Relaxed point defects in ZrMnGe (P-62m)

Each is one defect in a periodic cell, named by the atoms that it adds and removes. Nearby atoms may have rearranged, and its site needn't be the most stable one. Unless it was free, the lattice is the bulk crystal's, which may come from another functional.

One Zr vacancy (Ge18Mn18Zr17, net moment 53.9 μB), relaxed in r2SCAN:
53
Lattice="3.4197 -5.9231 7.629 -6.8394 0 7.629 -3.4197 -5.9231 -7.629" pbc="T T T"
Ge -3.394 -5.923 -5.717
Mn -4.277 -7.395 -3.812
Mn -4.277 -4.451 -3.812
Zr -2.012 -8.362 -1.914
Zr -6.245 -5.923 -1.934
Ge -3.416 -5.923 -1.914
Zr -2.012 -3.484 -1.914
Mn -0.857 -10.376 0.009
Ge -6.836 -7.876 0.015
Ge -0.014 -7.902 0.013
Mn -4.276 -7.403 -0.026
Mn -8.535 -5.923 -0.01
Mn -1.752 -5.923 0.026
Mn -4.276 -4.443 -0.026
Ge -6.836 -3.97 0.015
Ge -0.014 -3.944 0.013
Mn -0.857 -1.47 0.009
Zr -5.455 -9.391 1.906
Zr -2.035 -8.348 1.908
Ge -3.543 -5.923 1.9
Zr 0.594 -5.923 1.909
Zr -2.035 -3.498 1.908
Zr -5.455 -2.455 1.906
Ge -3.433 -9.874 3.808
Ge -6.834 -7.879 3.803
Ge -0.015 -7.898 3.812
Mn -4.28 -7.398 3.83
Mn -8.528 -5.923 3.82
Mn -1.759 -5.923 3.781
Mn -4.28 -4.449 3.83
Ge -6.834 -3.967 3.803
Ge -0.015 -3.949 3.812
Ge -3.433 -1.972 3.808
Zr -5.439 -9.406 5.728
Zr -2.029 -8.362 5.725
Ge -3.42 -5.923 5.723
Zr 0.595 -5.923 5.721
Zr -2.029 -3.485 5.725
Zr -5.439 -2.44 5.728
Zr -6.249 -5.923 5.752
Ge -0.009 -7.891 7.627
Mn -4.274 -7.391 7.619
Mn -1.732 -5.923 7.645
Mn -4.274 -4.455 7.619
Ge -0.009 -3.955 7.627
Zr -5.414 -9.394 9.54
Ge -3.436 -5.923 9.537
Zr 0.607 -5.923 9.537
Zr -5.414 -2.452 9.54
Mn -1.732 -5.923 11.442
Mn -4.274 -7.391 11.454
Mn -4.274 -4.455 11.454
Ge -3.431 -5.923 13.356

One Mn vacancy (Ge18Mn17Zr18, net moment 48.6 μB), relaxed in r2SCAN:
53
Lattice="3.4197 -5.9231 7.629 -6.8394 0 7.629 -3.4197 -5.9231 -7.629" pbc="T T T"
Ge -3.334 -5.923 -5.773
Mn -4.279 -7.38 -3.836
Mn -1.737 -5.923 -3.806
Mn -4.279 -4.466 -3.836
Zr -2.024 -8.353 -1.911
Zr -6.29 -5.923 -1.863
Ge -3.46 -5.923 -1.912
Zr -2.024 -3.493 -1.911
Mn -0.865 -10.373 0.001
Ge -3.423 -9.868 0.001
Ge -0.005 -7.909 -0.001
Mn -4.291 -7.401 -0.002
Mn -1.742 -5.923 -0.001
Mn -4.291 -4.445 -0.002
Ge -0.005 -3.937 -0.001
Ge -3.423 -1.979 0.001
Mn -0.865 -1.473 0.001
Zr -5.434 -9.415 1.913
Zr -2.025 -8.354 1.906
Zr -6.293 -5.923 1.861
Ge -3.46 -5.923 1.909
Zr 0.596 -5.923 1.905
Zr -2.025 -3.492 1.906
Zr -5.434 -2.432 1.913
Ge -3.422 -9.877 3.817
Ge -6.849 -7.895 3.81
Ge -0.005 -7.896 3.817
Mn -4.283 -7.4 3.815
Mn -1.73 -5.923 3.809
Mn -4.283 -4.446 3.815
Ge -6.849 -3.951 3.81
Ge -0.005 -3.95 3.817
Ge -3.422 -1.969 3.817
Zr -5.437 -9.393 5.705
Zr -2.015 -8.356 5.72
Zr -6.245 -5.923 5.716
Ge -3.425 -5.923 5.72
Zr 0.624 -5.923 5.73
Zr -2.015 -3.49 5.72
Zr -5.437 -2.453 5.705
Ge -3.439 -9.852 7.629
Mn -4.28 -7.382 7.632
Mn -1.717 -5.923 7.632
Mn -4.28 -4.464 7.632
Ge -3.439 -1.994 7.629
Ge -3.425 -5.923 9.544
Zr 0.622 -5.923 9.537
Zr -5.438 -9.393 9.554
Zr -5.438 -2.454 9.554
Mn -1.728 -5.923 11.445
Mn -4.272 -7.375 11.467
Mn -4.272 -4.471 11.467
Ge -3.333 -5.923 13.403

One Ge vacancy (Ge17Mn18Zr18, net moment 52.8 μB), relaxed in r2SCAN:
53
Lattice="3.4197 -5.9231 7.629 -6.8394 0 7.629 -3.4197 -5.9231 -7.629" pbc="T T T"
Mn -4.264 -7.385 -3.843
Mn -1.732 -5.923 -3.843
Mn -4.264 -4.462 -3.843
Zr -2.012 -8.361 -1.911
Zr -6.235 -5.923 -1.911
Ge -3.42 -5.923 -1.929
Zr -2.012 -3.485 -1.911
Mn -0.841 -10.389 0.029
Ge -3.416 -9.871 0.002
Ge -6.841 -7.894 0.002
Ge -0.002 -7.9 0.002
Mn -4.268 -7.392 -0.016
Mn -8.577 -5.923 0.029
Mn -1.723 -5.923 -0.016
Mn -4.268 -4.454 -0.016
Ge -6.841 -3.952 0.002
Ge -0.002 -3.946 0.002
Ge -3.416 -1.975 0.002
Mn -0.841 -1.457 0.029
Zr -5.431 -9.407 1.902
Zr -2.012 -8.361 1.908
Zr -6.234 -5.923 1.908
Ge -3.42 -5.923 1.895
Zr 0.603 -5.923 1.902
Zr -2.012 -3.486 1.908
Zr -5.431 -2.439 1.902
Ge -3.422 -9.866 3.808
Ge -6.833 -7.896 3.808
Ge -0.004 -7.893 3.808
Mn -4.265 -7.387 3.813
Mn -1.73 -5.923 3.813
Mn -4.265 -4.46 3.813
Ge -6.833 -3.95 3.808
Ge -0.004 -3.953 3.808
Ge -3.422 -1.98 3.808
Zr -5.433 -9.409 5.715
Zr -2.012 -8.361 5.727
Zr -6.235 -5.923 5.727
Ge -3.42 -5.923 5.736
Zr 0.606 -5.923 5.715
Zr -2.012 -3.485 5.727
Zr -5.433 -2.437 5.715
Mn -4.278 -7.41 7.644
Mn -1.703 -5.923 7.644
Mn -4.278 -4.436 7.644
Zr -5.492 -9.512 9.537
Ge -3.42 -5.923 9.539
Zr 0.724 -5.923 9.537
Zr -5.492 -2.334 9.537
Mn -4.279 -7.411 11.434
Mn -1.702 -5.923 11.434
Mn -4.279 -4.435 11.434
Ge -3.42 -5.923 13.351
